Relaxed structures: amorphous Sn40Zn39Si21 oxide

A learned potential made each cell by melting and quenching, and DFT then relaxed it at 0 K.

A cell of the glass, with its volume free (O61Si8Sn15Zn15), relaxed in r2SCAN+rVV10:
99
Lattice="10.7669 0 0 0 10.7669 0 0 0 10.7669" pbc="T T T"
O 9.612 3.725 0.131
O 9.619 6.408 0.17
Zn 8.072 10.647 0.178
O 5.452 10.553 0.384
O 3.508 8.781 0.506
Zn 1.207 10.609 0.669
Si 2.259 7.804 0.846
O 0.107 1.454 1.001
Sn 6.759 3.258 1.048
O 5.942 7.663 1.086
Zn 9.91 8.102 1.175
O 7.931 1.561 1.313
O 1.008 8.742 1.332
O 4.983 2.082 1.374
Zn 9.762 5.142 1.731
O 8.462 9.31 1.678
O 2.626 0.317 1.907
O 5.281 4.492 1.996
Zn 4.756 6.36 2.043
Zn 4.16 10.031 2.028
O 2.831 6.852 2.076
O 8.117 4.141 2.256
Sn 9.553 1.999 2.437
O 2.424 3.187 2.615
Sn 6.871 8.611 2.632
O 10.288 6.806 2.828
O 10.616 3.693 2.919
Sn 4.349 3.038 3.138
O 5.397 9.613 3.303
O 10.687 0.595 3.397
O 6.382 6.631 3.41
Zn 1.439 6.804 3.45
Sn 1.886 0.793 3.648
O 6.357 2.696 3.585
Zn 6.804 4.684 3.604
Si 1.292 3.708 3.675
O 8.582 1.546 4.233
Zn 9.617 7.86 4.204
O 3.774 1.427 4.271
O 1.68 5.091 4.348
O 4.729 4.448 4.575
O 7.734 8.287 4.57
Si 7.132 1.962 4.804
O 1.308 2.46 4.767
O 1.937 10.078 4.885
Si 6.919 6.913 4.974
Zn 9.766 0.312 5.218
O 7.986 5.678 5.265
O 1.45 7.492 5.297
O 10.281 9.208 5.294
O 6.308 0.741 5.375
Si 1.088 9.015 5.739
O 5.613 6.681 5.87
O 7.446 3.034 6.046
O 4.133 9.569 6.004
Sn 4.434 0.726 6.088
O 10.571 4.095 6.239
Zn 1.393 5.683 6.231
Sn 4.486 4.694 6.484
Sn 1.103 2.562 6.812
Sn 8.767 4.57 6.818
O 10.545 1.067 6.871
O 2.623 3.99 6.912
O 2.701 1.169 7.131
O 4.913 2.58 7.1
Sn 4.677 8.059 7.1
O 3.527 6.394 7.198
O 6.566 8.575 7.254
O 8.679 10.005 7.318
O 1.133 9.247 7.363
O 6.33 0.427 7.945
O 6.053 4.714 7.873
Sn 6.725 2.383 7.99
Si 7.242 9.81 8.002
O 0.963 5.965 8.062
O 8.934 6.025 8.214
Sn 10.372 10.297 8.318
O 8.434 3.322 8.413
Zn 2.717 10.544 8.582
Zn 3.223 2.843 8.708
O 4.094 9.17 8.709
O 1.112 2.985 8.817
Zn 2.672 5.892 8.962
Sn 10.555 6.934 9.228
Si 5.508 5.269 9.347
O 5.304 6.87 9.263
O 1.073 0.261 9.536
O 9.167 0.776 9.522
O 4.033 4.564 9.525
O 10.096 8.776 9.63
O 7.195 9.386 9.618
O 3.678 1.302 9.785
Zn 8.546 4.954 9.846
O 6.186 2.205 10.008
Sn 10.48 2.211 9.982
Sn 5.324 8.686 10.234
O 1.747 6.925 10.345
O 6.662 4.825 10.426
Si 4.969 1.271 10.709

A cell of the glass, with its volume free (O63Si8Sn16Zn15), relaxed in r2SCAN+rVV10:
102
Lattice="10.7271 0 0 0 10.7271 0 0 0 10.7271" pbc="T T T"
O 2.864 1.747 0.11
O 5.323 7.185 0.072
O 0.24 5.91 0.188
O 9.255 8.04 0.253
O 3.847 9.692 0.331
O 6.642 9.544 0.43
Zn 2.156 10.565 0.547
O 9.153 1.072 0.677
Zn 8.754 2.973 0.934
Si 5.222 9.899 1.193
O 7.51 6.446 1.299
O 5.333 0.768 1.458
O 2.544 7.513 1.504
Sn 2.038 5.625 1.58
Sn 9.531 6.614 1.672
Sn 2.487 2.573 1.937
O 0.987 3.866 1.883
O 7.102 2.853 1.96
O 1.354 0.887 2.095
O 9.139 4.624 2.118
Zn 9.996 0.851 2.372
O 3.493 4.361 2.413
O 5.209 8.936 2.519
Zn 6.658 7.695 2.736
Sn 7.234 4.649 2.902
O 0.427 6.447 2.907
O 10.208 9.776 2.93
Sn 5.647 1.891 3.041
Zn 3.578 8.075 3.09
O 5.814 6.041 3.207
O 8.58 7.668 3.218
O 3.573 1.838 3.497
Zn 10.462 3.876 3.523
Zn 1.336 10.45 3.619
O 9.638 2.097 3.696
Si 9.25 8.967 3.942
O 5.78 3.618 4.009
O 2.854 6.418 4.133
O 2.2 8.91 4.064
Sn 4.363 5.104 4.275
O 5.845 0.532 4.38
O 7.993 9.862 4.411
O 8.442 4.507 4.567
Sn 1.092 7.387 4.724
O 1.237 3.55 4.846
O 10.2 8.538 5.165
Si 6.564 10.088 5.158
Zn 10.22 1.388 5.323
O 1.377 0.681 5.371
O 5.669 8.772 5.394
Sn 2.808 2.108 5.475
O 3.657 3.888 5.693
O 10.678 5.994 5.836
Si 8.33 3.654 5.921
O 5.248 5.975 5.936
O 7.342 2.403 6.003
O 7.884 7.638 6.435
O 4.206 1.099 6.529
O 9.823 3.098 6.472
Sn 1.059 4.504 6.624
O 1.598 8.249 6.618
O 7.006 10.604 6.68
O 9.821 0.124 6.85
Zn 1.009 10.119 6.92
Sn 5.819 7.521 7.014
O 7.994 4.747 7.112
Sn 5.983 1.704 7.344
Zn 4.328 4.811 7.29
O 2.526 5.884 7.305
Sn 9.21 6.423 7.35
O 1.937 2.84 7.353
Sn 8.484 9.418 7.505
Si 2.517 7.49 7.717
O 3.989 8.286 7.687
Zn 9.26 1.809 7.901
O 5.533 3.508 8.031
Zn 3.966 10.299 8.031
O 9.924 8.142 8.13
O 10.635 5.23 8.284
O 2.151 0.131 8.402
O 5.224 6.023 8.593
O 6.809 8.596 8.551
O 7.599 2.174 8.839
O 5.383 0.546 8.868
Sn 7.203 4.243 9.02
Sn 1.832 1.981 9.142
O 8.003 6.182 9.116
O 1.97 7.774 9.223
O 10.604 1.455 9.268
O 8.703 10.376 9.338
Si 10.658 4.669 9.846
O 1.205 3.717 9.894
Zn 0.158 8.141 9.867
Zn 6.922 0.404 9.964
O 9.183 3.978 10.063
Si 9.939 0.288 10.206
Si 4.921 5.694 10.2
Sn 7.297 7.689 10.35
Zn 3.403 7.841 10.546
O 6.002 4.537 10.601
O 3.369 5.469 10.583
O 0.404 10.007 10.617

A cell of the glass, with its volume free (O61Si8Sn15Zn15), relaxed in r2SCAN+rVV10:
99
Lattice="10.662 0 0 0 10.662 0 0 0 10.662" pbc="T T T"
O 6.477 6.842 0.012
O 9.292 6.864 0.032
O 1.53 3.43 0.094
O 4.043 6.184 0.2
O 8.694 3.294 0.258
Zn 7.955 5.245 0.255
O 4.743 8.8 0.298
O 5.894 0.976 0.359
O 8.432 9.527 0.586
Zn 2.533 5.003 0.73
O 0.484 8.904 0.658
Si 5.081 7.32 0.86
O 4.464 3.469 0.964
Si 10.514 7.416 1.005
O 0.562 0.885 1.236
O 0.927 6.261 1.225
Zn 4.873 10.411 1.43
O 2.9 10.121 1.736
Zn 1.301 2.612 1.909
Sn 9.778 10.228 1.925
O 7.55 4.929 2.102
O 8.482 1.095 2.198
Sn 8.463 3.175 2.222
O 5.103 7.268 2.45
Si 4.934 3.145 2.457
O 9.888 7.84 2.501
O 6.365 2.421 2.58
O 10.367 3.424 2.576
O 2.179 4.406 2.648
Zn 0.391 5.187 2.803
O 3.783 2.209 3.215
Zn 6.342 5.835 3.296
O 5.584 10.391 3.301
O 4.892 4.468 3.438
O 7.492 7.505 3.409
Sn 2.041 9.531 3.419
O 0.22 10.115 3.573
Sn 7.19 1.009 3.799
Si 9.018 7.263 3.784
Zn 5.835 8.512 3.881
O 9.558 5.729 3.951
O 2.366 7.668 3.976
O 8.275 10.071 4.131
O 8.232 2.875 4.275
Sn 3.082 3.954 4.327
Zn 4.392 0.911 4.552
O 1.487 2.928 4.974
O 2.97 10.391 4.96
O 9.358 8.043 5.218
O 7.052 5.612 5.266
O 4.706 7.365 5.277
Sn 8.688 4.46 5.411
Si 3.088 7.178 5.357
O 6.109 1.295 5.511
Si 8.306 9.258 5.533
O 2.77 5.579 5.586
O 4.07 3.128 5.89
O 6.81 8.666 5.86
O 10.178 5.207 6.429
Si 1.201 2.441 6.467
Sn 5.917 3.066 6.609
O 2.448 8.003 6.634
O 10.377 1.903 6.678
Sn 6.226 6.863 6.676
O 8.452 10.353 6.716
O 7.819 3.442 6.924
O 0.694 9.852 6.882
Sn 2.717 10.199 6.99
O 2.344 1.51 7.189
Zn 3.355 4.538 7.215
O 5.398 4.973 7.251
Zn 6.467 0.052 7.409
O 4.588 10.039 7.442
O 1.435 3.799 7.511
Sn 9.944 0.356 7.917
Si 0.168 4.888 7.856
Sn 0.842 8.134 8.008
O 7.637 6.761 8.146
O 5.796 1.862 8.193
O 4.858 7.191 8.23
O 0.92 6.227 8.425
O 9.788 8.919 8.708
Zn 8.121 3.195 8.87
O 9.897 4.135 8.885
O 8.576 1.278 9.031
Zn 4.825 8.984 9.043
O 2.243 9.258 9.023
O 6.808 9.544 9.021
O 3.818 3.926 9.055
Zn 2.192 2.506 9.154
O 0.633 1.01 9.319
Sn 5.237 5.526 9.296
Sn 8.077 8.117 9.598
O 6.493 4.071 9.792
O 3.315 1.119 10.035
Sn 4.988 2.39 9.988
Zn 7.529 0.345 10.342
Zn 10.413 2.718 10.288
Sn 1.806 10.514 10.628

A cell of the glass, with its volume free (O61Si8Sn15Zn15), relaxed in r2SCAN+rVV10:
99
Lattice="10.9313 0 0 0 10.9313 0 0 0 10.9313" pbc="T T T"
O 8.622 2.739 0.203
Si 4.605 4.432 0.19
Sn 3.655 8.629 0.233
O 6.803 0.6 0.332
O 10.027 8.308 0.319
O 7.616 7.497 0.929
Zn 8.971 4.476 0.961
O 1.656 8.987 1.038
O 3.911 10.427 1.127
Zn 5.059 1.171 1.259
O 1.106 6.047 1.297
O 7.138 4.773 1.499
Sn 6.008 6.495 1.561
Zn 8.161 1.443 1.727
O 4.627 4.755 1.802
O 0.4 0.502 1.944
O 4.357 7.667 1.881
Sn 2.229 0.004 2.041
Zn 0.242 7.829 1.985
O 3.286 1.767 2.234
O 6.39 2.016 2.557
O 9.789 5.155 2.659
O 9.444 2.593 2.888
Sn 6.077 3.933 3.063
Zn 0.916 5.2 3.065
O 8.43 0.171 3.429
Zn 10.29 0.923 3.454
O 1.845 3.679 3.505
O 6.163 6.046 3.524
Si 3.05 2.675 3.601
Zn 3.295 8.015 3.602
O 10.254 8.704 3.573
Si 9.281 3.969 3.681
O 1.393 7.179 3.722
O 2.499 9.898 3.74
O 4.49 3.255 4.109
Zn 6.925 1.04 4.271
O 7.739 4.028 4.289
Zn 8.738 9.592 4.594
Si 0.328 8.036 4.655
O 5.373 10.914 4.71
O 2.83 1.57 4.849
O 10.348 4.202 4.939
O 4.583 7.788 5.048
O 0.208 1.084 5.224
Sn 6.311 6.622 5.404
O 7.21 8.428 5.484
Sn 1.881 10.835 5.476
Zn 4.578 1.734 5.746
O 1.05 9.042 5.745
O 10.443 7.219 5.778
O 6.423 2.034 5.936
Sn 5.353 9.434 5.948
O 5.341 4.86 5.952
Zn 9.639 5.612 6.131
O 8.824 2.614 6.365
Sn 10.793 2.754 6.353
O 7.771 5.69 6.419
O 2.273 6.437 6.449
O 9.079 10.121 6.461
Sn 7.139 3.748 6.581
O 3.543 10.115 6.615
O 1.502 3.6 6.966
Sn 3.938 5.794 7.041
Zn 1.003 7.581 7.137
Zn 8.56 0.862 7.163
O 5.405 7.095 7.428
Zn 8.104 8.83 7.412
O 1.418 0.173 7.55
O 3.729 1.882 7.577
O 6.272 9.656 7.725
O 10.076 5.003 7.88
O 10.374 1.808 8.157
Sn 3.313 0.086 8.403
Sn 2.555 3.184 8.547
O 6.945 3.814 8.549
O 3.849 4.624 8.597
Si 0.511 0.818 8.781
O 7.546 0.846 8.793
O 0.102 7.4 8.843
Si 10.52 5.798 9.149
Zn 6.059 7.071 9.204
O 7.999 8.071 9.297
O 2.581 9.432 9.485
O 1.764 1.616 9.573
Sn 6.382 10.335 9.642
O 10.791 10.56 9.64
O 4.714 0.436 9.669
O 0.883 5.043 9.794
Sn 7.087 2.441 9.947
Sn 0.724 8.885 10.159
O 9.338 5.983 10.33
O 2.62 7.018 10.336
O 5.458 8.625 10.272
O 5.362 5.823 10.583
Si 8.7 7.513 10.687
O 5.259 2.984 10.785
O 2.961 4.366 10.916
Si 1.937 5.658 10.914

A cell of the glass, with its volume free (O63Si8Sn16Zn15), relaxed in r2SCAN+rVV10:
102
Lattice="10.7926 0 0 0 10.7926 0 0 0 10.7926" pbc="T T T"
O 3.373 1.538 0.045
Sn 1.145 5.296 0.11
Sn 6.168 5.175 0.183
O 10.336 6.491 0.306
Sn 10.703 8.493 0.34
O 1.409 9.836 0.307
O 5.086 3.527 0.379
O 9.145 1.891 0.467
Si 3.56 3.107 0.548
Zn 7.397 8.568 0.611
O 9.122 9.813 0.622
O 5.027 6.795 0.935
Sn 4.791 0.398 1.07
O 0.193 3.794 1.154
Sn 8.954 3.819 1.432
O 2.28 5.855 1.663
O 5.971 9.597 1.796
Sn 9.608 0.588 1.878
O 3.109 3.104 2.116
O 6.921 4.793 2.052
O 0.709 0.813 2.309
O 5.773 1.614 2.346
O 7.336 7.432 2.34
O 0.349 8.545 2.329
Zn 1.241 2.745 2.456
O 3.156 8.208 2.481
Sn 1.854 9.913 2.548
O 3.473 0.191 2.593
O 9.229 5.378 2.747
Sn 5.313 7.855 2.676
O 9.146 2.432 2.907
Si 7.711 5.939 2.923
Si 2.771 6.622 2.968
Zn 6.816 0.272 3.107
O 8.666 10.309 3.229
Zn 4.396 2.547 3.541
O 4.263 6.299 3.647
O 1.681 6.495 4.17
Zn 0.246 7.784 4.208
O 0.63 2.839 4.374
O 7.168 6.04 4.434
O 5.542 8.481 4.598
O 1.227 9.621 4.56
Sn 9.47 3.126 4.807
O 7.543 3.406 4.814
O 3.03 3.576 4.847
O 6.861 10.621 4.962
O 9.353 8.078 5.207
Sn 8.802 10.032 5.215
O 5.254 2.259 5.29
O 4.192 10.632 5.389
O 9.37 1.173 5.488
Si 1.816 2.736 5.493
O 9.83 5.089 5.459
Zn 2.414 5.393 5.632
Si 5.575 9.816 5.561
Zn 4.993 6.913 5.705
Si 6.552 2.927 5.962
Sn 8.302 6.44 5.992
O 2.16 1.257 6.058
Sn 2.441 9.971 6.11
O 3.231 8.101 6.171
Zn 4.143 1.621 6.736
O 1.411 3.628 6.812
O 6.136 4.234 6.847
O 6.636 7.036 6.83
O 7.202 1.836 6.995
O 9.583 2.95 6.999
O 3.917 5.707 6.964
O 1.199 6.26 7.082
O 5.961 9.62 7.085
Si 8.802 1.407 7.168
O 8.847 10.434 7.161
Sn 10.604 4.773 7.379
Si 4.844 4.582 7.771
O 9.033 5.933 7.802
O 4.007 3.209 7.97
Sn 2.61 7.41 7.958
O 1.805 9.423 8.014
O 3.83 0.318 8.169
Zn 2.179 3.093 8.639
Zn 6.332 7.216 8.696
O 8.902 1.298 8.849
O 4.426 8.011 8.801
Sn 5.349 9.992 8.93
O 1.175 1.495 9.09
O 5.353 5.351 9.1
Zn 8.765 9.938 9.057
O 0.212 4.236 9.276
O 9.977 8.446 9.288
Zn 9.097 6.679 9.539
O 7.023 9.078 9.511
Sn 2.352 0.002 9.574
Zn 10.364 2.337 9.729
O 2.081 6.927 9.882
Zn 7.414 2.021 10.08
O 6.029 0.725 10.21
O 2.606 4.006 10.372
O 7.371 6.705 10.371
O 7.816 3.922 10.524
O 3.966 9.777 10.556
Zn 3.714 7.699 10.695

A cell of the glass, with its volume free (O61Si8Sn15Zn15), relaxed in r2SCAN+rVV10:
99
Lattice="10.7253 0 0 0 10.7253 0 0 0 10.7253" pbc="T T T"
Zn 9.022 2.241 0.123
O 5.48 2.872 0.099
Sn 9.137 5.346 0.198
O 2.622 7.064 0.225
O 9.956 0.506 0.372
O 4.758 5.42 0.416
Si 5.585 9.932 0.49
Si 5.937 4.348 0.625
O 0.12 6.567 0.573
O 4.71 8.509 0.695
O 1.578 9.685 0.815
Zn 10.719 8.559 0.884
Zn 8.376 10.303 0.993
Si 1.592 6.236 1.172
O 1.716 4.656 1.305
O 2.584 2.179 1.48
Sn 3.103 8.666 1.885
Zn 1.497 0.575 2.011
O 5.587 10.519 1.99
O 9.009 2.837 2.07
O 9.214 8.397 2.085
O 6.142 4.307 2.228
O 8.756 5.663 2.176
Si 2.34 3.554 2.325
O 1.774 7.164 2.557
O 8.139 0.209 2.774
Si 8.5 7.117 2.889
O 2.965 10.393 2.877
O 3.569 4.344 3.034
O 6.909 7.362 2.962
Sn 7.621 3.636 3.214
Zn 10.309 2.145 3.272
O 0.239 0.328 3.497
O 1.287 3.151 3.488
Zn 9.472 9.775 3.517
Sn 6.413 0.194 3.732
O 4 8.243 3.791
O 6.684 2.186 4.187
O 9.221 7.143 4.345
Si 4.107 4.656 4.545
Sn 5.686 7.394 4.522
O 5.606 5.307 4.628
Zn 1.639 7.194 4.596
O 4.809 0.566 4.844
O 8.805 4.085 4.801
Sn 3.213 10.114 4.824
O 6.606 9.228 5
O 1.429 9.11 5.097
Zn 1.925 2.848 5.299
O 3.175 5.822 5.268
O 10.463 2.116 5.384
O 3.971 3.292 5.392
O 9.178 10.049 5.422
O 0.75 5.792 5.619
Sn 0.26 0.054 5.707
O 2.099 0.902 5.872
Zn 5.592 2.254 5.914
Sn 9.517 5.852 5.942
Si 9.26 3.006 6.023
Zn 8.27 8.42 6.095
O 7.616 6.292 6.354
O 8.119 2 6.455
O 5.3 7.379 6.466
O 3.756 9.476 6.629
O 9.875 7.581 6.957
Zn 5.669 9.414 7.01
O 1.78 3.521 7.113
O 9.685 4.11 7.134
Sn 2.25 5.483 7.106
O 6.061 0.776 7.379
Sn 5.953 5.664 7.358
O 6.119 3.662 7.5
O 10.163 0.293 7.721
Sn 8.124 0.466 7.692
O 1.915 7.68 7.673
Zn 2.482 1.653 7.778
O 7.535 9.268 7.782
Si 2.913 8.958 7.923
O 3.952 5.63 8.196
O 2.039 10.235 8.392
Zn 0.383 3.587 8.672
O 0.951 5.534 8.691
Sn 0.048 7.291 8.667
O 3.893 2.293 8.801
O 4.109 8.561 8.911
Sn 5.842 2.122 8.953
O 6.217 6.71 9.073
O 1.208 1.881 9.337
Zn 7.57 8.053 9.335
O 7.777 1.525 9.406
Sn 0.476 0.075 9.537
O 8.979 6.717 9.497
O 10.433 8.944 9.689
Sn 4.362 6.844 9.865
O 4.96 0.32 10.235
O 10.028 3.754 10.278
O 7.351 4.567 10.598
Zn 3.648 1.846 10.67
O 7.061 9.398 10.702
